Relaxed crystal structures

Hf5TiC5 (C2/m), relaxed in r2SCAN:
{"group": "C2/m", "cell": {"a": 10.235, "b": 4.585, "c": 6.514, "beta": 108.53}, "sites": [["Hf", "2a", 0, 0, 0], ["Hf", "4i", 0.3264, 0, 0.1735], ["Hf", "4i", 0.3308, 0, 0.6552], ["Ti", "2c", 0, 0, 0.5], ["C", "2d", 0, 0.5, 0.5], ["C", "4i", 0.1652, 0, 0.3343], ["C", "4i", 0.1645, 0, 0.8311]]}

Ti3CrAl2 (P-3m1), relaxed in r2SCAN:
{"group": "P-3m1", "cell": {"a": 4.511, "c": 5.377}, "sites": [["Cr", "1a", 0, 0, 0], ["Ti", "1b", 0, 0, 0.5], ["Ti", "2d", "1/3", "2/3", 0.2463], ["Al", "2d", "1/3", "2/3", 0.7494]]}

Ti3CrAl2 (P-3m1), no spin, relaxed in r2SCAN:
{"group": "P-3m1", "cell": {"a": 4.401, "c": 5.443}, "sites": [["Cr", "1a", 0, 0, 0], ["Ti", "1b", 0, 0, 0.5], ["Ti", "2d", "1/3", "2/3", 0.1664], ["Al", "2d", "1/3", "2/3", 0.6857]]}

Ti2TaTl (Fm-3m), relaxed in r2SCAN:
{"group": "Fm-3m", "cell": {"a": 6.631}, "sites": [["Ta", "4a", 0, 0, 0], ["Tl", "4b", 0.5, 0.5, 0.5], ["Ti", "8c", 0.25, 0.25, 0.25]]}

Hf4TiC5 (R-3m), relaxed in r2SCAN:
{"group": "R-3m", "cell": {"a": 3.245, "c": 39.609}, "sites": [["Ti", "3a", 0, 0, 0], ["Hf", "6c", 0, 0, 0.2007], ["Hf", "6c", 0, 0, 0.398], ["C", "3b", 0, 0, 0.5], ["C", "6c", 0, 0, 0.0987], ["C", "6c", 0, 0, 0.3024]]}
